Relaxed surfaces of Zr2ScB5Tl (P-3m1)

Miller indices refer to the conventional cell with roughly a = 3.2 Å, c = 25.6 Å. A slab's termination, or an adsorbate's site, needn't be the most stable one. Unless it was free, the lattice is the bulk crystal's, which may come from another functional.

A (0001) slab (10 B, 2 Sc, 2 Tl and 4 Zr atoms), relaxed in r2SCAN:
18
Lattice="3.1954 0 0 -1.5977 2.7673 0 0 0 37.6492" pbc="T T F"
Tl 1.598 0.922 7.421
Sc 0 0 10.068
B 1.598 0.922 11.739
B 0 1.845 11.734
Zr 0 0 13.534
B 1.598 0.922 15.294
B 0 1.845 15.291
Zr 0 0 17.055
B 1.598 0.922 18.826
B 0 1.845 18.824
Zr 0 0 20.594
B 1.598 0.922 22.358
B 0 1.845 22.355
Zr 0 0 24.116
B 1.598 0.922 25.915
B 0 1.845 25.91
Sc 0 0 27.582
Tl 0 1.845 30.228

A (01-14) slab (50 B, 10 Sc, 10 Tl and 20 Zr atoms), relaxed in r2SCAN with the first 31 atoms held:
90
Lattice="3.1954 0 0 0 27.6768 0 0 0 27.7012" pbc="T T F"
Zr 0 22.817 11.609
B 1.598 24.805 11.748
B 1.598 5.085 12.302
Zr 0 7.073 12.441
B 1.598 9.077 12.573
B 0 25.177 12.592
Zr 1.598 27.165 12.731
B 0 1.474 12.871
Sc 0 19.674 12.981
Tl 1.598 16.928 13.172
B 1.598 21.541 13.173
B 0 9.456 13.414
Tl 0 14.069 13.414
Sc 1.598 11.323 13.605
B 1.598 1.846 13.715
Zr 0 3.832 13.855
B 1.598 5.82 13.994
B 0 21.92 14.014
Zr 1.598 23.924 14.146
B 0 25.912 14.285
B 0 6.192 14.838
Zr 1.598 8.18 14.977
B 0 10.184 15.109
B 1.598 26.284 15.129
Zr 0 0.595 15.268
B 1.598 2.581 15.407
Sc 1.598 20.781 15.517
Tl 0 18.035 15.709
B 0 22.648 15.709
B 1.598 10.563 15.95
Tl 1.598 15.175 15.95
Tl 1.598 14.868 7.183
Tl 0 11.993 7.563
Sc 0 17.766 7.581
Zr 1.598 25.043 7.752
B 1.598 7.18 7.878
B 0 26.839 7.965
B 0 7.338 8.312
B 1.598 19.293 8.289
Sc 1.598 9.368 8.555
B 1.598 27.289 8.627
Zr 0 1.629 8.803
B 0 19.707 8.983
B 1.598 3.465 9.073
Zr 1.598 21.697 9.104
B 0 23.716 9.228
B 0 3.913 9.753
Zr 1.598 5.919 9.891
B 0 8.038 10.039
B 1.598 24.077 10.042
Tl 0 15.705 10.108
B 1.598 0.384 10.334
Zr 0 26.041 10.254
Tl 1.598 12.917 10.512
Sc 1.598 18.502 10.48
B 0 20.421 10.643
B 1.598 8.378 10.883
Sc 0 10.261 11.067
B 0 0.753 11.171
Zr 1.598 2.718 11.373
B 0 4.697 11.467
B 1.598 20.822 11.456
B 0 2.967 16.239
Sc 0 12.454 16.199
Zr 1.598 4.945 16.329
B 0 6.898 16.538
B 1.598 23.008 16.538
Zr 0 25.033 16.619
B 1.598 27.002 16.844
B 1.598 7.268 17.375
Zr 0 9.267 17.457
B 1.598 11.225 17.679
B 0 27.367 17.68
Zr 1.598 1.752 17.828
B 0 3.747 17.94
Sc 0 21.883 18.081
B 1.598 23.758 18.203
B 0 11.611 18.474
B 1.598 4.184 18.625
Tl 1.598 19.162 18.693
Sc 1.598 13.451 18.77
Zr 0 6.01 18.902
Tl 0 16.311 18.914
B 0 24.19 18.877
B 1.598 8.011 19.09
Zr 1.598 25.979 19.186
B 0 0.4 19.439
B 0 8.475 19.75
B 1.598 0.58 19.893
Zr 1.598 10.25 19.97

A (10-14) slab (50 B, 10 Sc, 10 Tl and 20 Zr atoms), relaxed in r2SCAN with the first 31 atoms held:
90
Lattice="3.1954 0 0 0 27.6768 0 0 0 27.7069" pbc="T T F"
Zr 0 0.433 11.614
Tl 0 9.919 11.727
B 1.598 26.118 11.751
Tl 0 6.69 12.331
B 1.598 18.168 12.308
Zr 0 16.177 12.445
B 1.598 14.163 12.573
B 0 25.753 12.598
Zr 1.598 23.762 12.736
B 0 21.773 12.874
Sc 0 3.576 12.985
B 1.598 1.699 13.173
B 0 13.803 13.422
Sc 1.598 11.927 13.61
B 1.598 21.407 13.721
Zr 0 19.417 13.859
B 0 1.34 14.022
B 1.598 17.427 13.997
Zr 1.598 27.003 14.15
Tl 1.598 8.812 14.264
B 0 25.011 14.287
B 0 17.061 14.844
Tl 1.598 5.584 14.868
Zr 1.598 15.07 14.981
B 0 13.056 15.109
B 1.598 24.646 15.134
Zr 0 22.655 15.272
B 1.598 20.666 15.411
Sc 1.598 2.469 15.522
B 0 0.592 15.709
B 1.598 12.697 15.959
Sc 0 5.405 7.62
Zr 1.598 25.876 7.757
B 1.598 16.102 7.866
B 0 24.08 7.971
B 1.598 3.898 8.295
B 0 15.943 8.311
Sc 1.598 13.949 8.616
B 1.598 23.634 8.633
Tl 1.598 7.908 8.829
Zr 0 21.62 8.808
B 0 3.501 9.003
Tl 1.598 10.928 8.962
Zr 1.598 1.525 9.109
B 1.598 19.787 9.079
B 0 27.198 9.233
B 0 19.342 9.761
Zr 1.598 17.335 9.894
B 1.598 26.841 10.049
B 0 15.237 10.054
B 1.598 22.863 10.34
Zr 0 24.88 10.259
Sc 1.598 4.712 10.474
B 0 2.803 10.649
B 1.598 14.892 10.898
Sc 0 13.005 11.063
B 0 22.496 11.177
Zr 1.598 20.532 11.379
B 1.598 2.425 11.47
B 0 18.555 11.474
Sc 0 10.784 16.211
B 0 20.283 16.241
Zr 1.598 18.305 16.333
B 1.598 0.245 16.549
B 0 16.353 16.541
Zr 0 25.894 16.623
B 1.598 23.92 16.848
Tl 0 7.631 17.221
B 1.598 15.986 17.379
Tl 0 4.503 17.522
Zr 0 13.987 17.463
B 1.598 12.02 17.684
B 0 23.553 17.683
Zr 1.598 21.494 17.828
B 0 19.504 17.942
Sc 0 1.353 18.135
B 1.598 27.146 18.206
B 0 11.664 18.492
B 1.598 19.068 18.628
Sc 1.598 9.835 18.836
Zr 0 17.243 18.906
B 0 26.706 18.881
B 1.598 15.248 19.092
Zr 1.598 24.932 19.192
B 0 22.837 19.443
B 0 14.794 19.756
B 1.598 22.651 19.896
Zr 1.598 13.019 19.98
Tl 1.598 6.632 20.127
Tl 1.598 3.455 20.232

A (01-14) slab (50 B, 10 Sc, 10 Tl and 20 Zr atoms), relaxed in r2SCAN with the first 38 atoms held:
90
Lattice="3.1954 0 0 0 27.6768 0 0 0 28.9551" pbc="T T F"
Tl 1.598 16.928 11.89
B 1.598 21.541 11.89
B 0 9.456 12.131
Tl 0 14.069 12.132
Sc 1.598 11.323 12.323
B 1.598 1.846 12.433
Zr 0 3.832 12.573
B 1.598 5.82 12.712
B 0 21.92 12.731
Zr 1.598 23.924 12.863
B 0 25.912 13.002
B 0 6.192 13.556
Zr 1.598 8.18 13.695
B 0 10.184 13.827
B 1.598 26.284 13.846
Zr 0 0.595 13.985
B 1.598 2.581 14.125
Sc 1.598 20.781 14.235
Tl 0 18.035 14.426
B 0 22.648 14.427
B 1.598 10.563 14.668
Tl 1.598 15.175 14.668
Sc 0 12.43 14.859
B 0 2.953 14.969
Zr 1.598 4.939 15.109
B 0 6.926 15.248
B 1.598 23.026 15.268
Zr 0 25.031 15.4
B 1.598 27.019 15.539
B 1.598 7.299 16.092
Zr 0 9.286 16.231
B 1.598 11.291 16.363
B 0 27.391 16.383
Zr 1.598 1.701 16.522
B 0 3.688 16.661
Sc 0 21.887 16.771
Tl 1.598 19.142 16.963
B 1.598 23.754 16.963
Zr 0 1.689 7.602
B 1.598 3.5 7.799
B 0 3.952 8.456
Zr 1.598 5.966 8.644
B 0 7.809 8.929
Tl 0 15.819 8.925
Sc 1.598 18.765 8.981
Zr 0 26.121 8.999
B 1.598 0.38 9.097
Tl 1.598 12.928 9.17
B 1.598 8.266 9.602
B 0 20.355 9.57
Sc 0 10.157 9.748
B 0 0.745 9.911
Zr 1.598 2.71 10.101
B 0 4.725 10.171
B 1.598 20.798 10.244
Zr 0 22.786 10.361
B 1.598 24.826 10.47
B 1.598 5.096 11.006
Zr 0 7.055 11.22
B 1.598 9.074 11.29
B 0 25.17 11.294
Zr 1.598 27.162 11.458
B 0 1.472 11.621
Sc 0 19.633 11.771
B 0 11.677 17.199
Sc 1.598 13.614 17.325
B 1.598 4.07 17.506
Zr 0 6.124 17.648
Tl 0 16.412 17.687
B 1.598 8.102 17.829
B 0 24.1 17.791
Zr 1.598 26.105 17.874
B 0 0.386 18.095
B 0 8.552 18.517
Zr 1.598 10.398 18.757
B 0 12.436 18.847
B 1.598 0.738 18.937
Zr 0 2.734 19.056
B 1.598 4.814 19.247
Sc 1.598 22.953 19.334
B 1.598 12.866 19.522
B 0 24.832 19.455
B 0 4.994 19.721
Tl 0 20.229 19.996
B 1.598 25.261 20.133
Sc 0 14.402 20.213
Zr 0 27.038 20.447
Tl 1.598 17.362 20.555
B 1.598 1.434 20.702
B 0 1.639 21.156

A (01-14) slab (50 B, 10 Sc, 10 Tl and 20 Zr atoms), relaxed in r2SCAN with the first 36 atoms held:
90
Lattice="3.1954 0 0 0 27.6768 0 0 0 28.5132" pbc="T T F"
B 1.598 6.136 11.841
Tl 1.598 10.748 11.841
Sc 0 8.003 12.033
B 0 26.202 12.142
Zr 1.598 0.512 12.282
B 0 2.499 12.421
B 1.598 18.599 12.441
Zr 0 20.604 12.573
B 1.598 22.592 12.712
B 1.598 2.872 13.265
Zr 0 4.86 13.404
B 1.598 6.864 13.536
B 0 22.964 13.556
Zr 1.598 24.951 13.695
B 0 26.938 13.834
Sc 0 17.46 13.944
Tl 1.598 14.715 14.136
B 1.598 19.327 14.136
B 0 7.243 14.377
Tl 0 11.855 14.377
Sc 1.598 9.11 14.569
B 1.598 27.309 14.679
Zr 0 1.619 14.818
B 1.598 3.606 14.958
B 0 19.706 14.977
Zr 1.598 21.711 15.109
B 0 23.698 15.248
B 0 3.978 15.802
Zr 1.598 5.966 15.941
B 0 7.971 16.072
B 1.598 24.071 16.092
Zr 0 26.058 16.231
B 1.598 0.368 16.371
Sc 1.598 18.567 16.481
Tl 0 15.822 16.672
B 0 20.434 16.672
Zr 0 18.563 7.572
B 1.598 20.329 7.802
Tl 1.598 12.578 8.283
B 0 20.791 8.465
Zr 1.598 22.792 8.642
Sc 0 15.388 8.67
B 1.598 4.949 8.826
Tl 0 9.788 8.819
B 0 24.622 8.921
B 1.598 17.194 9.069
B 0 5.109 9.265
Sc 1.598 7.124 9.533
B 1.598 25.08 9.584
Zr 0 27.095 9.748
B 0 17.566 9.867
B 1.598 1.259 10.004
Zr 1.598 19.525 10.094
B 0 21.525 10.176
B 0 1.702 10.696
Zr 1.598 3.702 10.844
B 0 5.801 10.995
B 1.598 21.897 11.009
Tl 0 13.492 11.152
Zr 0 23.848 11.214
Sc 1.598 16.312 11.331
B 1.598 25.842 11.292
B 0 18.202 11.616
B 1.598 8.368 16.897
B 0 0.728 17.221
Sc 0 10.258 17.182
Zr 1.598 2.722 17.299
Tl 1.598 13.078 17.361
B 0 4.673 17.505
B 1.598 20.769 17.518
Zr 0 22.868 17.67
B 1.598 24.868 17.818
B 1.598 5.045 18.337
Zr 0 7.045 18.419
B 0 25.311 18.509
B 1.598 9.004 18.647
Zr 1.598 27.151 18.766
B 0 1.491 18.93
Sc 0 19.447 18.981
B 1.598 21.461 19.248
B 0 9.376 19.444
B 1.598 1.948 19.592
Tl 1.598 16.782 19.695
B 0 21.621 19.688
Sc 1.598 11.182 19.843
Zr 0 3.778 19.872
B 1.598 5.779 20.048
Tl 0 13.992 20.231
B 0 6.241 20.711
Zr 1.598 8.007 20.941

A (10-14) slab (50 B, 10 Sc, 10 Tl and 20 Zr atoms), relaxed in r2SCAN with the first 54 atoms held:
90
Lattice="3.1954 0 0 0 27.6768 0 0 0 30.8425" pbc="T T F"
Tl 0 8.904 11.919
B 1.598 20.381 11.895
Zr 0 18.39 12.033
B 0 0.289 12.185
B 1.598 16.376 12.16
Zr 1.598 25.975 12.323
B 0 23.986 12.462
Sc 0 5.79 12.573
B 1.598 3.913 12.76
B 0 16.017 13.01
Sc 1.598 14.14 13.197
B 1.598 23.62 13.308
Zr 0 21.631 13.447
B 0 3.554 13.61
B 1.598 19.64 13.584
Zr 1.598 1.539 13.737
Tl 1.598 11.026 13.851
B 0 27.225 13.875
B 0 19.275 14.431
Tl 1.598 7.797 14.455
Zr 1.598 17.284 14.569
B 0 15.269 14.696
B 1.598 26.859 14.722
Zr 0 24.869 14.859
B 1.598 22.88 14.998
Sc 1.598 4.683 15.109
B 0 2.806 15.296
B 1.598 14.91 15.546
Sc 0 13.033 15.734
B 0 22.513 15.845
Zr 1.598 20.524 15.983
B 1.598 2.447 16.146
B 0 18.534 16.121
Zr 0 0.433 16.274
Tl 0 9.919 16.387
B 1.598 26.118 16.411
Tl 0 6.69 16.991
B 1.598 18.168 16.968
Zr 0 16.177 17.105
B 1.598 14.163 17.233
B 0 25.753 17.258
Zr 1.598 23.762 17.396
B 0 21.773 17.534
Sc 0 3.576 17.645
B 1.598 1.699 17.833
B 0 13.803 18.082
Sc 1.598 11.927 18.27
B 1.598 21.407 18.381
Zr 0 19.417 18.519
B 0 1.34 18.682
B 1.598 17.427 18.657
Zr 1.598 27.003 18.81
Tl 1.598 8.812 18.924
B 0 25.011 18.947
Sc 0 7.643 7.279
B 1.598 6.102 7.906
B 0 5.687 8.593
Zr 1.598 3.675 8.689
Tl 1.598 10.006 8.781
B 0 1.847 8.957
B 1.598 1.383 9.614
Zr 0 27.053 9.795
Sc 1.598 6.89 10.093
B 1.598 25.191 10.052
B 0 4.97 10.237
B 0 24.732 10.723
Tl 0 12.14 10.801
Zr 1.598 22.707 10.914
B 1.598 4.604 11.069
B 0 20.856 11.191
B 1.598 0.638 11.328
Zr 0 2.629 11.263
B 0 17.078 19.515
Zr 1.598 15.087 19.58
B 1.598 24.537 19.652
B 0 13.112 19.774
Zr 0 22.686 19.928
Tl 1.598 5.576 20.041
B 1.598 20.661 20.12
B 1.598 12.746 20.605
Sc 0 10.826 20.749
B 0 20.202 20.791
Zr 1.598 18.34 21.047
B 0 16.333 21.229
B 1.598 15.869 21.885
Tl 0 7.71 22.061
B 1.598 12.029 22.249
Zr 0 14.041 22.154
B 0 11.614 22.936
Sc 1.598 10.073 23.563

A (10-10) slab (40 B, 8 Sc, 8 Tl and 16 Zr atoms), relaxed in r2SCAN with the first 30 atoms held:
72
Lattice="3.1954 0 0 0 25.3669 0 0 0 26.0691" pbc="T T F"
B 0 -0.001 11.19
B 0 3.532 11.19
B 0 7.086 11.19
Tl 0 11.325 11.19
B 0 18.27 11.19
B 0 21.831 11.19
B 1.598 0.001 12.112
B 1.598 3.536 12.112
B 1.598 7.097 12.112
Tl 1.598 14.042 12.112
B 1.598 18.28 12.112
B 1.598 21.835 12.112
Zr 0 1.766 13.035
Zr 0 5.302 13.035
Sc 0 8.732 13.035
Sc 0 16.635 13.035
Zr 0 20.065 13.035
Zr 0 23.601 13.035
B 1.598 -0.001 13.957
B 1.598 3.532 13.957
B 1.598 7.086 13.957
Tl 1.598 11.325 13.957
B 1.598 18.27 13.957
B 1.598 21.831 13.957
B 0 0.001 14.879
B 0 3.536 14.879
B 0 7.097 14.879
Tl 0 14.042 14.879
B 0 18.28 14.879
B 0 21.835 14.879
Sc 0 8.412 7.424
Zr 0 1.757 7.613
Zr 0 20.074 7.608
Tl 1.598 11.155 7.826
B 1.598 0.179 8.528
B 1.598 3.33 8.517
B 1.598 18.521 8.535
B 1.598 21.656 8.523
B 1.598 7.251 8.601
Tl 0 13.868 8.881
B 0 0.039 9.326
B 0 3.482 9.32
B 0 18.362 9.341
B 0 21.799 9.318
B 0 7.126 9.398
Sc 1.598 16.642 10.135
Zr 1.598 5.282 10.208
Zr 1.598 23.601 10.204
Sc 1.598 8.803 10.324
Zr 1.598 1.767 10.362
Zr 1.598 20.068 10.369
Zr 1.598 5.299 15.7
Sc 1.598 16.564 15.745
Zr 1.598 23.6 15.707
Zr 1.598 1.766 15.865
Sc 1.598 8.725 15.935
Zr 1.598 20.085 15.861
B 0 7.005 16.729
B 0 18.241 16.671
B 0 21.885 16.749
B 0 25.328 16.743
B 0 3.568 16.751
Tl 0 11.499 17.188
B 1.598 3.711 17.546
B 1.598 6.846 17.534
B 1.598 18.116 17.469
B 1.598 25.188 17.541
B 1.598 22.037 17.552
Tl 1.598 14.212 18.244
Zr 0 5.293 18.461
Zr 0 23.61 18.456
Sc 0 16.955 18.645

A (01-13) slab (40 B, 8 Sc, 8 Tl and 16 Zr atoms), relaxed in r2SCAN with the first 34 atoms held:
72
Lattice="3.1954 0 0 -1.5977 26.6908 0 0 0 28.5939" pbc="T T F"
Zr 0 22.513 12.001
B 1.598 1.436 12.105
B 1.598 24.478 12.328
Zr 0 3.4 12.433
B 0 9.04 12.528
B 1.598 5.365 12.76
Sc 1.598 10.881 12.896
Tl 0 13.632 12.966
Tl 1.598 16.502 12.998
Sc 0 19.253 13.068
B 0 24.769 13.204
B 1.598 21.093 13.436
Zr 0 0.043 13.531
B 0 5.656 13.636
B 1.598 2.007 13.859
Zr 1.598 7.621 13.963
B 0 9.604 14.284
B 0 21.39 14.309
Zr 1.598 23.373 14.631
B 0 2.297 14.735
B 0 25.339 14.958
Zr 1.598 4.261 15.063
B 1.598 9.901 15.158
B 0 6.226 15.39
Sc 0 11.742 15.526
Tl 1.598 14.493 15.596
Tl 0 17.362 15.628
Sc 1.598 20.114 15.698
B 1.598 25.629 15.834
B 0 21.954 16.066
Zr 1.598 0.904 16.161
B 1.598 6.516 16.266
B 0 2.868 16.489
Zr 0 8.482 16.593
B 1.598 3.798 7.854
B 0 3.94 8.329
Zr 1.598 5.997 8.749
B 0 7.791 9.221
Zr 1.598 2.553 9.851
B 1.598 8.151 9.924
Tl 1.598 12.875 9.906
Tl 0 15.779 9.867
B 0 4.525 10.129
Sc 0 10.005 10.241
Sc 1.598 18.691 10.205
B 1.598 4.803 10.999
B 0 20.191 10.968
Zr 0 25.89 11.006
B 0 1.124 11.263
Zr 0 6.753 11.401
B 1.598 8.758 11.666
B 1.598 20.554 11.706
B 1.598 10.44 16.889
B 1.598 22.218 16.925
Zr 0 24.217 17.185
B 1.598 3.167 17.356
Zr 0 5.134 17.631
B 0 10.8 17.626
B 1.598 26.15 17.608
Sc 0 20.951 18.331
Sc 1.598 12.296 18.395
B 0 26.415 18.48
Tl 0 15.198 18.73
Tl 1.598 18.094 18.689
B 1.598 22.807 18.651
Zr 0 1.734 18.796
B 1.598 3.785 19.151
B 0 23.157 19.356
B 0 3.922 19.638
Zr 1.598 24.912 19.845
B 1.598 0.258 20.299
B 0 0.433 20.767

A (01-13) slab (40 B, 8 Sc, 8 Tl and 16 Zr atoms), relaxed in r2SCAN with the first 31 atoms held:
72
Lattice="3.1954 0 0 -1.5977 26.6908 0 0 0 25.9704" pbc="T T F"
Zr 1.598 2.539 10.908
B 1.598 8.18 11.003
B 0 4.504 11.236
Sc 0 10.02 11.372
Tl 1.598 12.771 11.442
Tl 0 15.641 11.473
Sc 1.598 18.392 11.543
B 1.598 23.908 11.679
B 0 20.233 11.912
Zr 0 25.873 12.007
B 1.598 4.795 12.111
B 0 1.146 12.335
Zr 0 6.76 12.438
B 1.598 8.743 12.76
B 1.598 20.53 12.785
Zr 0 22.513 13.107
B 1.598 1.436 13.21
B 1.598 24.478 13.434
Zr 0 3.4 13.538
B 0 9.04 13.633
B 1.598 5.365 13.866
Sc 1.598 10.881 14.002
Tl 0 13.632 14.072
Tl 1.598 16.502 14.103
Sc 0 19.253 14.173
B 0 24.769 14.309
B 1.598 21.093 14.542
Zr 0 0.043 14.637
B 0 5.656 14.741
B 1.598 2.007 14.965
Zr 1.598 7.621 15.068
B 1.598 7.289 7.888
Zr 0 20.903 7.953
B 0 7.398 8.342
Tl 1.598 14.886 8.342
B 1.598 22.673 8.325
Zr 0 1.747 8.357
Tl 0 12.114 8.404
B 1.598 3.516 8.713
Sc 1.598 9.373 8.806
Sc 0 17.626 8.863
B 0 23.061 9.022
B 1.598 19.417 9.329
B 0 3.888 9.442
Zr 1.598 24.989 9.414
B 1.598 0.298 9.727
Zr 1.598 5.853 9.78
B 0 7.917 10.134
B 0 19.727 10.152
Zr 1.598 21.661 10.54
B 0 0.588 10.567
B 0 23.625 10.816
B 0 9.559 15.404
B 0 21.349 15.41
Zr 1.598 23.393 15.751
B 0 2.278 15.852
B 0 25.342 16.073
Zr 1.598 4.305 16.194
B 1.598 9.877 16.229
B 0 6.259 16.532
Sc 0 11.67 16.68
Sc 1.598 19.893 16.739
B 1.598 25.692 16.8
Tl 0 17.164 17.141
Tl 1.598 14.401 17.2
B 0 21.866 17.205
Zr 1.598 0.763 17.251
B 1.598 6.632 17.262
Zr 0 8.396 17.621
B 0 2.824 17.68
B 1.598 21.977 17.659
B 1.598 2.973 18.144

A (01-13) slab (40 B, 8 Sc, 8 Tl and 16 Zr atoms), relaxed in r2SCAN:
72
Lattice="3.1954 0 0 -1.5977 26.6908 0 0 0 25.545" pbc="T T F"
B 1.598 7.293 7.862
Tl 1.598 14.96 8.049
Zr 0 20.884 7.993
B 0 26.536 8.131
Zr 0 1.609 8.284
B 0 7.42 8.307
Tl 0 12.145 8.306
B 1.598 22.593 8.394
Sc 1.598 9.406 8.735
B 1.598 3.495 8.751
Sc 0 17.654 8.761
B 0 23.005 9.087
Zr 1.598 25.027 9.307
B 0 3.865 9.433
B 1.598 19.389 9.359
B 1.598 0.291 9.788
Zr 1.598 5.854 9.759
B 0 7.976 10.088
B 0 19.689 10.189
B 0 0.579 10.622
Zr 1.598 21.613 10.612
B 0 23.608 10.834
Zr 1.598 2.529 10.958
B 1.598 8.258 10.956
Tl 0 15.564 11.048
B 0 4.495 11.222
Sc 0 10.125 11.31
Tl 1.598 12.864 11.387
Sc 1.598 18.294 11.516
B 1.598 23.904 11.697
B 0 20.153 11.987
Zr 0 25.856 12.008
B 1.598 4.805 12.076
B 0 1.138 12.349
Zr 0 6.8 12.36
B 1.598 8.815 12.696
B 1.598 20.458 12.849
B 1.598 1.444 13.196
Zr 0 22.473 13.185
Zr 0 3.417 13.537
B 1.598 24.468 13.469
B 0 9.12 13.558
B 1.598 5.369 13.848
Sc 1.598 10.979 14.029
Tl 1.598 16.409 14.158
Sc 0 19.148 14.235
B 0 24.778 14.323
Tl 0 13.709 14.497
Zr 0 0.053 14.587
B 1.598 21.015 14.589
B 0 5.665 14.711
B 1.598 2.003 14.923
Zr 1.598 7.66 14.933
B 0 9.584 15.356
B 0 21.297 15.457
B 0 2.291 15.757
Zr 1.598 23.419 15.786
B 0 25.408 16.112
Zr 1.598 4.246 16.238
B 1.598 9.884 16.186
B 0 6.268 16.458
Sc 0 11.619 16.784
Sc 1.598 19.867 16.81
B 1.598 25.778 16.794
B 1.598 6.68 17.151
Tl 0 17.128 17.239
B 0 21.853 17.238
Zr 1.598 0.974 17.261
B 0 2.737 17.414
Tl 1.598 14.313 17.496
Zr 0 8.389 17.551
B 1.598 21.98 17.683

A (01-13) slab (60 B, 12 Sc, 12 Tl and 24 Zr atoms), relaxed in r2SCAN:
108
Lattice="3.1954 0 0 -1.5977 26.6908 0 0 0 30.805" pbc="T T F"
Tl 1.598 15.059 7.749
Zr 0 21.055 7.828
B 1.598 7.446 7.982
Tl 0 12.213 8.023
B 0 26.686 8.139
Zr 0 1.755 8.326
B 1.598 22.748 8.276
B 0 7.566 8.427
Sc 0 17.78 8.522
B 1.598 3.619 8.831
Sc 1.598 9.563 8.877
B 0 23.141 8.989
B 1.598 19.514 9.148
Zr 1.598 25.161 9.254
B 0 3.976 9.524
B 1.598 0.407 9.804
Zr 1.598 5.968 9.846
B 0 19.795 9.983
B 0 8.085 10.217
Zr 1.598 21.71 10.462
B 0 0.668 10.65
Tl 0 15.593 10.722
B 0 23.708 10.742
Zr 1.598 2.612 11.023
B 1.598 8.335 11.094
Tl 1.598 12.838 11.112
B 0 4.594 11.295
Sc 1.598 18.369 11.277
Sc 0 10.19 11.48
B 1.598 23.973 11.617
B 0 20.217 11.802
Zr 0 25.922 12.011
B 1.598 4.89 12.154
B 0 1.189 12.39
Zr 0 6.878 12.484
B 1.598 20.493 12.674
B 1.598 8.865 12.852
Zr 0 22.502 13.04
B 1.598 1.47 13.249
B 1.598 24.478 13.391
Zr 0 3.462 13.592
B 0 9.154 13.729
Tl 1.598 16.382 13.682
B 1.598 5.45 13.901
Sc 0 19.161 14.017
Sc 1.598 11.01 14.122
Tl 0 13.72 14.171
B 0 24.748 14.271
B 1.598 21.014 14.437
Zr 0 0.027 14.639
B 0 5.725 14.778
B 1.598 2.012 14.972
Zr 1.598 7.694 15.138
B 0 21.306 15.314
B 0 9.689 15.491
Zr 1.598 23.301 15.667
B 0 2.292 15.833
B 0 25.269 16.027
Zr 1.598 4.276 16.166
B 1.598 9.98 16.368
B 0 6.247 16.534
Tl 0 17.275 16.634
Sc 1.598 19.985 16.683
Sc 0 11.834 16.788
B 1.598 25.545 16.904
Tl 1.598 14.612 17.123
B 0 21.84 17.076
Zr 1.598 0.842 17.213
B 1.598 6.517 17.414
B 0 2.834 17.556
Zr 0 8.493 17.765
B 1.598 22.129 17.953
B 1.598 10.501 18.131
Zr 0 24.116 18.321
B 1.598 3.114 18.415
B 1.598 26.104 18.652
Zr 0 5.073 18.794
B 0 10.778 19.003
B 1.598 7.021 19.189
Sc 0 20.804 19.325
Sc 1.598 12.625 19.528
B 0 26.401 19.51
Tl 1.598 18.157 19.693
B 1.598 22.659 19.711
Zr 0 1.692 19.782
B 0 7.286 20.063
Tl 0 15.402 20.083
B 1.598 3.636 20.155
Zr 1.598 9.285 20.343
B 0 22.909 20.588
B 0 11.199 20.822
B 0 3.896 21.001
Zr 1.598 25.027 20.959
B 1.598 0.327 21.281
Zr 1.598 5.834 21.551
B 1.598 11.481 21.657
B 0 7.853 21.817
Sc 1.598 21.431 21.928
B 0 0.685 21.974
Sc 0 13.214 22.283
B 0 23.429 22.378
Zr 1.598 2.548 22.479
B 1.598 8.246 22.529
B 0 4.308 22.666
Tl 0 18.782 22.782
B 1.598 23.549 22.823
Zr 0 9.939 22.977
Tl 1.598 15.936 23.056

A (01-12) slab (40 B, 8 Sc, 8 Tl and 16 Zr atoms), relaxed in r2SCAN with the first 36 atoms held:
72
Lattice="3.1954 0 0 0 25.9637 0 0 0 28.9794" pbc="T T F"
B 1.598 0.985 11.857
Sc 1.598 18.022 11.917
B 1.598 8.3 12.15
Zr 0 2.905 12.383
B 0 19.816 12.469
B 1.598 23.496 12.611
B 1.598 4.827 12.907
B 0 8.507 13.049
Zr 0 25.418 13.136
B 1.598 20.023 13.368
Sc 1.598 10.301 13.601
B 1.598 1.375 13.661
B 0 5.027 13.808
Tl 0 13.031 13.95
Zr 0 21.963 13.889
Zr 1.598 6.95 14.332
Tl 1.598 15.882 14.272
B 1.598 23.886 14.414
B 0 1.574 14.561
Sc 0 18.612 14.62
B 0 8.89 14.853
Zr 1.598 3.495 15.086
B 1.598 20.406 15.173
B 0 24.086 15.314
B 0 5.417 15.611
Zr 1.598 0.044 15.839
B 1.598 9.097 15.752
B 0 20.613 16.072
Sc 0 10.891 16.305
B 0 1.965 16.364
B 1.598 5.617 16.511
Zr 1.598 22.553 16.593
Tl 1.598 13.62 16.654
Zr 0 7.54 17.036
Tl 0 16.472 16.975
B 0 24.476 17.118
B 1.598 3.755 7.865
B 0 3.85 8.352
Zr 1.598 5.852 8.977
B 0 7.587 9.63
Zr 1.598 2.32 9.727
B 0 4.251 10.204
B 1.598 7.872 10.363
Zr 1.598 24.821 10.534
Tl 1.598 12.508 10.821
Sc 0 9.685 10.865
B 0 0.753 10.986
B 1.598 4.441 11.097
Tl 0 15.321 11.065
Zr 1.598 21.404 11.281
Zr 0 6.339 11.695
B 0 23.302 11.739
B 1.598 2.185 17.253
Sc 1.598 19.127 17.281
B 1.598 9.449 17.523
Zr 0 4.114 17.725
B 0 20.916 17.847
B 1.598 24.652 18.018
B 0 9.724 18.295
Zr 0 0.648 18.53
B 1.598 21.066 18.74
B 1.598 2.632 19.105
Sc 1.598 11.08 19.266
Zr 0 23.028 19.295
B 0 2.722 19.605
Tl 0 13.827 19.856
Sc 0 19.458 19.896
B 1.598 25.024 19.864
Tl 1.598 16.644 20.041
B 0 25.132 20.362
B 1.598 21.359 20.578
B 0 21.433 21.044
